Relaxed structures from a DFT study of interstitial N at the asymmetric 52.2° grain boundary (3 -4 0)/(2 -11 10) (Σ75) in fcc Cu

They can include metastable forms and reference structures, such as a clean host or a free molecule. Learned potentials proposed many of the starting structures, and made any amorphous part.

The boundary with its guests taken out again (Cu249), relaxed in r2SCAN:
249
Lattice="9.1162 0 -0.0063 2.1037 10.5187 -0.0003 2.8274 0.6784 30.0994" pbc="T T T"
Cu 0 0 0
Cu 9.791 3.503 -0.009
Cu 1.408 7.019 0.011
Cu 6.655 0.491 0.371
Cu 7.363 4 0.374
Cu 8.063 7.503 0.358
Cu 4.202 0.979 0.714
Cu 4.91 4.493 0.72
Cu 5.61 7.991 0.706
Cu 2.451 4.984 1.048
Cu 1.748 1.465 1.058
Cu 3.153 8.488 1.062
Cu 8.397 1.958 1.438
Cu 9.119 5.481 1.438
Cu 9.807 8.978 1.436
Cu 5.954 2.462 1.794
Cu 6.664 5.969 1.798
Cu 7.349 9.456 1.794
Cu 3.505 2.95 2.145
Cu 4.204 6.461 2.122
Cu 4.896 9.941 2.141
Cu 1.035 3.435 2.451
Cu 1.751 6.961 2.508
Cu 2.432 10.44 2.486
Cu 6.978 0.398 2.888
Cu 7.72 3.954 2.873
Cu 8.412 7.443 2.867
Cu 4.537 0.896 3.199
Cu 5.271 4.448 3.244
Cu 5.943 7.914 3.221
Cu 2.093 1.379 3.539
Cu 2.795 4.93 3.512
Cu 3.486 8.411 3.577
Cu 8.718 1.873 3.917
Cu 9.487 5.441 3.943
Cu 10.142 8.903 3.948
Cu 6.299 2.41 4.255
Cu 7.041 5.943 4.339
Cu 7.661 9.344 4.328
Cu 3.875 2.89 4.646
Cu 4.532 6.398 4.619
Cu 5.216 9.84 4.667
Cu 1.365 3.348 4.852
Cu 2.749 10.363 4.956
Cu 2.103 6.919 5.067
Cu 7.26 0.282 5.423
Cu 8.093 3.923 5.353
Cu 8.777 7.386 5.399
Cu 4.839 0.825 5.623
Cu 5.707 4.482 5.796
Cu 6.217 7.804 5.788
Cu 3.089 4.806 5.928
Cu 2.446 1.31 6.005
Cu 3.793 8.364 6.162
Cu 8.984 1.766 6.387
Cu 9.845 5.391 6.478
Cu 10.413 8.885 6.511
Cu 6.63 2.33 6.632
Cu 7.921 9.154 6.927
Cu 7.57 6.156 7.12
Cu 4.595 6.252 7.094
Cu 4.329 3.033 7.218
Cu 1.58 3.187 7.186
Cu 5.484 9.842 7.269
Cu 3.06 10.356 7.366
Cu 2.29 7.034 7.719
Cu 8.269 3.805 7.78
Cu 5.255 0.732 7.918
Cu 7.674 0.286 8.097
Cu 2.809 4.758 8.331
Cu 6.012 7.719 8.314
Cu 2.922 1.538 8.472
Cu 6.035 4.88 8.5
Cu 9.275 8.014 8.614
Cu 9.629 5.55 8.949
Cu 6.462 2.522 8.971
Cu 3.755 8.684 9.055
Cu 10.024 3.093 9.414
Cu 1.051 0.611 9.528
Cu 4.169 6.271 9.526
Cu 7.345 9.32 9.591
Cu 4.337 3.587 9.764
Cu 7.542 6.601 9.817
Cu 4.728 1.197 10.102
Cu 10.58 9.593 10.146
Cu 7.878 4.154 10.195
Cu 11.058 7.157 10.258
Cu 8.205 1.657 10.353
Cu 2.293 4.709 10.698
Cu 5.089 10.193 10.684
Cu 5.543 7.781 10.801
Cu 2.601 2.169 10.899
Cu 5.791 5.205 11.06
Cu 8.911 8.175 11.225
Cu 8.638 10.71 11.3
Cu 6.141 2.735 11.383
Cu 9.289 5.719 11.491
Cu 3.337 8.736 11.669
Cu 9.618 3.23 11.815
Cu 9.958 0.711 11.889
Cu 3.711 6.272 11.971
Cu 6.866 9.295 12.231
Cu 4.022 3.76 12.254
Cu 4.373 1.258 12.43
Cu 7.195 6.757 12.395
Cu 7.534 4.282 12.699
Cu 10.344 9.733 12.741
Cu 10.706 7.27 12.825
Cu 7.881 1.759 12.851
Cu 11.036 4.79 13.15
Cu 5.109 7.81 13.311
Cu 4.735 10.283 13.259
Cu 2.26 2.288 13.358
Cu 5.435 5.308 13.58
Cu 5.779 2.811 13.831
Cu 8.595 8.303 13.776
Cu 8.254 10.812 13.808
Cu 8.944 5.819 14.016
Cu 12.113 8.823 14.244
Cu 9.635 0.81 14.336
Cu 9.274 3.317 14.287
Cu 3.34 6.336 14.463
Cu 3.67 3.84 14.75
Cu 6.496 9.354 14.757
Cu 4.023 1.346 14.859
Cu 6.847 6.847 14.91
Cu 7.18 4.353 15.191
Cu 10.004 9.854 15.242
Cu 7.531 1.846 15.345
Cu 10.356 7.36 15.352
Cu 10.686 4.864 15.638
Cu 4.752 7.883 15.814
Cu 4.392 10.391 15.765
Cu 1.913 2.377 15.857
Cu 5.082 5.382 16.086
Cu 5.773 0.388 16.293
Cu 5.431 2.898 16.325
Cu 8.248 8.389 16.271
Cu 8.592 5.893 16.521
Cu 11.766 8.912 16.744
Cu 9.291 0.917 16.843
Cu 8.917 3.391 16.791
Cu 2.99 6.41 16.952
Cu 3.321 3.93 17.277
Cu 6.145 9.442 17.251
Cu 3.683 1.467 17.36
Cu 6.493 6.918 17.402
Cu 6.832 4.443 17.706
Cu 9.654 9.942 17.671
Cu 10.004 7.44 17.848
Cu 7.16 1.905 17.87
Cu 10.316 4.928 18.131
Cu 4.068 10.489 18.212
Cu 4.408 7.971 18.286
Cu 10.689 2.464 18.432
Cu 4.738 5.481 18.61
Cu 7.886 8.465 18.719
Cu 5.389 0.49 18.801
Cu 5.116 3.026 18.876
Cu 8.236 5.995 19.041
Cu 11.426 9.031 19.203
Cu 8.483 3.419 19.3
Cu 8.938 1.007 19.417
Cu 11.733 6.491 19.403
Cu 5.822 9.544 19.749
Cu 2.969 4.043 19.843
Cu 6.149 7.046 19.906
Cu 3.446 1.608 19.955
Cu 9.299 10.003 20
Cu 6.485 4.6 20.285
Cu 9.689 7.613 20.337
Cu 6.682 1.88 20.51
Cu 9.857 4.93 20.575
Cu 12.976 10.589 20.573
Cu 4.003 8.107 20.687
Cu 10.271 2.516 21.047
Cu 7.564 8.678 21.131
Cu 4.398 5.65 21.152
Cu 4.752 3.186 21.487
Cu 7.991 6.32 21.602
Cu 11.105 9.662 21.629
Cu 8.015 3.481 21.787
Cu 11.217 6.442 21.771
Cu 6.353 10.914 22.004
Cu 8.772 10.468 22.183
Cu 5.758 7.395 22.321
Cu 11.736 4.166 22.383
Cu 10.967 0.845 22.736
Cu 8.542 1.359 22.833
Cu 12.447 8.013 22.915
Cu 9.698 8.167 22.884
Cu 9.432 4.948 23.007
Cu 6.456 5.045 22.981
Cu 6.105 2.046 23.174
Cu 7.396 8.871 23.469
Cu 3.614 2.315 23.59
Cu 4.181 5.81 23.624
Cu 5.042 9.434 23.715
Cu 10.234 2.836 23.939
Cu 11.581 9.89 24.096
Cu 10.937 6.394 24.173
Cu 7.81 3.396 24.314
Cu 8.32 6.719 24.306
Cu 9.188 10.376 24.478
Cu 5.249 3.814 24.702
Cu 5.933 7.277 24.748
Cu 6.767 10.918 24.678
Cu 11.924 4.281 25.034
Cu 11.278 0.837 25.145
Cu 12.661 7.852 25.249
Cu 8.811 1.36 25.434
Cu 9.495 4.802 25.482
Cu 10.152 8.31 25.455
Cu 6.365 1.856 25.773
Cu 6.985 5.258 25.763
Cu 7.728 8.79 25.846
Cu 3.885 2.297 26.153
Cu 4.54 5.759 26.158
Cu 5.308 9.327 26.184
Cu 10.541 2.789 26.524
Cu 11.232 6.27 26.589
Cu 11.934 9.821 26.562
Cu 8.083 3.286 26.88
Cu 8.756 6.752 26.858
Cu 9.49 10.305 26.902
Cu 5.615 3.758 27.235
Cu 6.306 7.246 27.228
Cu 7.048 10.802 27.213
Cu 11.594 0.76 27.615
Cu 12.275 4.239 27.593
Cu 12.991 7.765 27.65
Cu 9.13 1.259 27.96
Cu 9.823 4.739 27.979
Cu 10.522 8.251 27.957
Cu 6.677 1.745 28.307
Cu 7.362 5.231 28.303
Cu 8.072 8.739 28.308
Cu 4.219 2.222 28.665
Cu 4.907 5.719 28.663
Cu 5.63 9.242 28.663
Cu 10.873 2.713 29.04
Cu 12.279 9.735 29.043
Cu 11.576 6.216 29.053
Cu 8.417 3.209 29.396
Cu 9.117 6.707 29.381
Cu 9.824 10.221 29.387
Cu 5.964 3.697 29.743
Cu 6.664 7.2 29.727
Cu 7.372 10.709 29.73
